Relaxed structures from a DFT study of interstitial F next to interstitial O in Si (Fd-3m)

They can include metastable forms, forms that only their symmetry keeps from distorting, and reference structures, such as a clean host or a free molecule. Many lattices were held, and may come from another functional. Learned potentials proposed many of the starting structures, and made any amorphous part.

A supercell with the defect (1 F, 1 O and 64 Si atoms, charge -1), relaxed in r2SCAN:
66
Lattice="10.8884 0 0 0 0 10.8885 0 -10.8885 0" pbc="T T T"
Si 0.711 -4.708 0.616
Si 3.349 -2.065 0.615
Si 6.104 -10.192 0.695
Si 3.386 -7.484 0.679
Si 8.832 -7.463 0.689
Si 6.117 -4.751 0.679
Si 0.65 -10.077 0.825
Si 8.706 -2.018 0.824
Si 4.744 -8.839 2.049
Si 2.021 -6.09 2.011
Si 7.479 -6.105 2.045
Si 4.729 -3.378 2.01
Si 10.209 -3.386 2.02
Si 2.027 -0.685 2.022
Si 10.17 -8.754 2.133
Si 7.397 -0.645 2.133
Si 3.396 -10.228 3.396
Si 8.834 -10.199 3.446
Si 6.125 -7.488 3.407
Si 0.689 -7.434 3.42
Si 3.403 -4.765 3.385
Si 8.862 -4.757 3.389
Si 0.673 -2.039 3.401
Si 6.07 -2.049 3.416
Si 2.037 -8.845 4.736
Si 7.48 -3.397 4.728
Si 7.477 -8.839 4.799
Si 4.766 -6.125 4.76
Si 10.205 -6.125 4.762
Si 2.048 -3.408 4.752
Si 4.768 -0.681 4.763
Si 10.214 -0.684 4.776
Si 0.718 -10.207 6.118
Si 6.123 -10.228 6.15
Si 3.416 -7.519 6.107
Si 8.86 -7.485 6.149
Si 0.712 -4.826 6.095
Si 6.154 -4.776 6.109
Si 3.465 -2.076 6.09
Si 8.84 -2.079 6.113
Si 10.205 -3.524 7.406
Si 2.171 -0.681 7.398
Si 4.766 -8.856 7.5
Si 10.22 -8.855 7.497
Si 2.075 -6.164 7.473
Si 7.492 -6.128 7.502
Si 4.8 -3.432 7.473
Si 7.499 -0.695 7.498
F 10.399 -0.866 7.909
Si 0.724 -2.084 8.578
Si 0.68 -7.482 8.847
Si 3.477 -4.843 8.824
Si 6.119 -2.042 8.846
Si 3.409 -10.22 8.86
Si 8.839 -10.202 8.888
Si 6.134 -7.502 8.852
Si 8.851 -4.771 8.865
Si 2.095 -3.447 10.045
O 0.233 -1.59 10.069
Si 2.018 -8.855 10.215
Si 7.479 -8.838 10.219
Si 4.798 -6.159 10.212
Si 10.22 -6.119 10.219
Si 7.487 -3.379 10.217
Si 4.765 -0.685 10.22
Si 10.005 -0.485 10.558

A supercell with the defect (1 F, 1 O and 64 Si atoms, charge -1), relaxed in HSE06:
66
Lattice="10.8884 0 0 0 0 10.8885 0 -10.8885 0" pbc="T T T"
Si 0.711 -4.709 0.616
Si 3.348 -2.067 0.615
Si 6.105 -10.193 0.694
Si 3.387 -7.484 0.679
Si 8.831 -7.465 0.689
Si 6.117 -4.753 0.68
Si 0.65 -10.075 0.829
Si 8.708 -2.019 0.821
Si 4.745 -8.84 2.048
Si 2.022 -6.09 2.01
Si 7.48 -6.106 2.045
Si 4.729 -3.379 2.01
Si 10.209 -3.387 2.02
Si 2.028 -0.684 2.023
Si 10.169 -8.752 2.135
Si 7.398 -0.646 2.131
Si 3.396 -10.229 3.396
Si 8.834 -10.2 3.445
Si 6.125 -7.488 3.407
Si 0.69 -7.433 3.422
Si 3.402 -4.766 3.385
Si 8.862 -4.757 3.39
Si 0.672 -2.039 3.401
Si 6.07 -2.05 3.416
Si 2.037 -8.846 4.736
Si 7.481 -3.397 4.728
Si 7.477 -8.84 4.798
Si 4.766 -6.125 4.76
Si 10.205 -6.124 4.764
Si 2.047 -3.408 4.751
Si 4.769 -0.681 4.763
Si 10.213 -0.684 4.776
Si 0.716 -10.208 6.119
Si 3.415 -7.519 6.107
Si 8.86 -7.486 6.148
Si 0.712 -4.825 6.097
Si 6.153 -4.777 6.108
Si 3.465 -2.077 6.09
Si 8.841 -2.079 6.114
Si 6.122 -10.228 6.15
Si 10.205 -3.522 7.408
Si 2.169 -0.682 7.397
Si 4.766 -8.856 7.5
Si 10.221 -8.854 7.496
Si 2.076 -6.163 7.474
Si 7.491 -6.129 7.5
Si 4.799 -3.433 7.473
Si 7.499 -0.695 7.498
F 10.395 -0.865 7.908
Si 0.721 -2.078 8.578
Si 0.679 -7.482 8.847
Si 3.476 -4.843 8.827
Si 6.117 -2.043 8.847
Si 3.409 -10.22 8.86
Si 8.843 -10.206 8.884
Si 6.135 -7.503 8.852
Si 8.849 -4.773 8.864
Si 2.09 -3.443 10.042
O 0.244 -1.577 10.068
Si 2.019 -8.854 10.215
Si 7.482 -8.84 10.217
Si 4.799 -6.16 10.212
Si 10.219 -6.119 10.22
Si 7.485 -3.381 10.216
Si 4.764 -0.686 10.221
Si 10.009 -0.484 10.558

A supercell with the defect (1 F, 1 O and 64 Si atoms, charge -1), relaxed in PBEsol:
66
Lattice="10.8884 0 0 0 0 10.8885 0 -10.8885 0" pbc="T T T"
Si 0.715 -4.702 0.613
Si 3.341 -2.067 0.609
Si 6.108 -10.187 0.692
Si 3.383 -7.485 0.68
Si 8.829 -7.465 0.686
Si 6.115 -4.749 0.684
Si 0.651 -10.07 0.836
Si 8.701 -2.025 0.824
Si 4.743 -8.839 2.048
Si 2.021 -6.086 2.008
Si 7.479 -6.105 2.045
Si 4.723 -3.374 2.008
Si 10.21 -3.386 2.018
Si 2.026 -0.689 2.021
Si 10.164 -8.745 2.14
Si 7.396 -0.64 2.133
Si 3.398 -10.235 3.392
Si 8.834 -10.2 3.447
Si 6.125 -7.488 3.407
Si 0.693 -7.428 3.423
Si 3.403 -4.765 3.386
Si 8.866 -4.758 3.386
Si 0.669 -2.038 3.402
Si 6.068 -2.049 3.414
Si 2.038 -8.85 4.73
Si 7.483 -3.397 4.722
Si 7.475 -8.84 4.8
Si 4.766 -6.124 4.761
Si 10.205 -6.122 4.766
Si 2.045 -3.408 4.75
Si 4.769 -0.68 4.765
Si 10.213 -0.683 4.779
Si 0.716 -10.205 6.119
Si 3.415 -7.522 6.103
Si 8.858 -7.484 6.148
Si 0.715 -4.824 6.101
Si 6.157 -4.774 6.107
Si 3.465 -2.081 6.088
Si 8.838 -2.078 6.113
Si 6.12 -10.227 6.153
Si 10.198 -3.523 7.409
Si 2.172 -0.678 7.393
Si 4.762 -8.856 7.502
Si 10.222 -8.849 7.493
Si 2.077 -6.167 7.473
Si 7.49 -6.128 7.502
Si 4.799 -3.433 7.473
Si 7.497 -0.697 7.497
F 10.378 -0.846 7.904
Si 0.728 -2.085 8.572
Si 0.678 -7.48 8.848
Si 3.484 -4.852 8.824
Si 6.114 -2.041 8.847
Si 3.408 -10.221 8.864
Si 8.859 -10.219 8.876
Si 6.138 -7.507 8.853
Si 8.847 -4.774 8.869
Si 2.092 -3.447 10.034
O 0.265 -1.586 10.084
Si 2.015 -8.856 10.214
Si 7.493 -8.849 10.209
Si 4.804 -6.166 10.218
Si 10.222 -6.118 10.224
Si 7.482 -3.381 10.215
Si 4.765 -0.685 10.226
Si 10.006 -0.484 10.569

A supercell with the defect (1 F, 1 O and 64 Si atoms, charge -1), relaxed in RPBE:
66
Lattice="10.8884 0 0 0 0 10.8885 0 -10.8885 0" pbc="T T T"
Si 0.711 -4.71 0.619
Si 3.35 -2.066 0.619
Si 6.105 -10.189 0.692
Si 3.384 -7.485 0.679
Si 8.83 -7.464 0.687
Si 6.117 -4.75 0.681
Si 0.649 -10.069 0.833
Si 8.702 -2.023 0.821
Si 4.743 -8.839 2.048
Si 2.022 -6.091 2.011
Si 7.479 -6.105 2.044
Si 4.729 -3.377 2.012
Si 10.208 -3.386 2.019
Si 2.026 -0.685 2.021
Si 10.165 -8.746 2.139
Si 7.394 -0.642 2.131
Si 3.396 -10.231 3.393
Si 8.831 -10.198 3.444
Si 6.123 -7.486 3.406
Si 0.692 -7.431 3.425
Si 3.402 -4.765 3.386
Si 8.864 -4.757 3.386
Si 0.67 -2.037 3.399
Si 6.071 -2.05 3.417
Si 2.038 -8.849 4.734
Si 2.044 -3.407 4.75
Si 7.484 -3.398 4.726
Si 7.473 -8.838 4.799
Si 4.764 -6.123 4.761
Si 10.204 -6.122 4.764
Si 4.767 -0.679 4.763
Si 10.21 -0.682 4.773
Si 0.712 -10.205 6.118
Si 3.415 -7.52 6.104
Si 8.856 -7.481 6.145
Si 0.713 -4.823 6.098
Si 6.155 -4.774 6.106
Si 3.463 -2.078 6.087
Si 8.84 -2.076 6.113
Si 6.118 -10.225 6.15
Si 10.203 -3.52 7.41
Si 2.166 -0.68 7.396
Si 4.763 -8.856 7.502
Si 10.218 -8.845 7.492
Si 2.074 -6.165 7.472
Si 7.489 -6.127 7.501
Si 4.798 -3.432 7.472
Si 7.492 -0.695 7.495
F 10.37 -0.839 7.893
Si 0.757 -2.114 8.59
Si 0.678 -7.48 8.847
Si 3.486 -4.854 8.82
Si 6.114 -2.041 8.846
Si 3.406 -10.221 8.862
Si 8.851 -10.212 8.875
Si 6.138 -7.507 8.853
Si 8.848 -4.772 8.866
Si 2.109 -3.461 10.054
O 0.267 -1.589 10.09
Si 2.015 -8.855 10.214
Si 7.489 -8.847 10.213
Si 4.804 -6.166 10.217
Si 10.219 -6.119 10.221
Si 7.483 -3.38 10.214
Si 4.764 -0.685 10.223
Si 10.003 -0.48 10.562
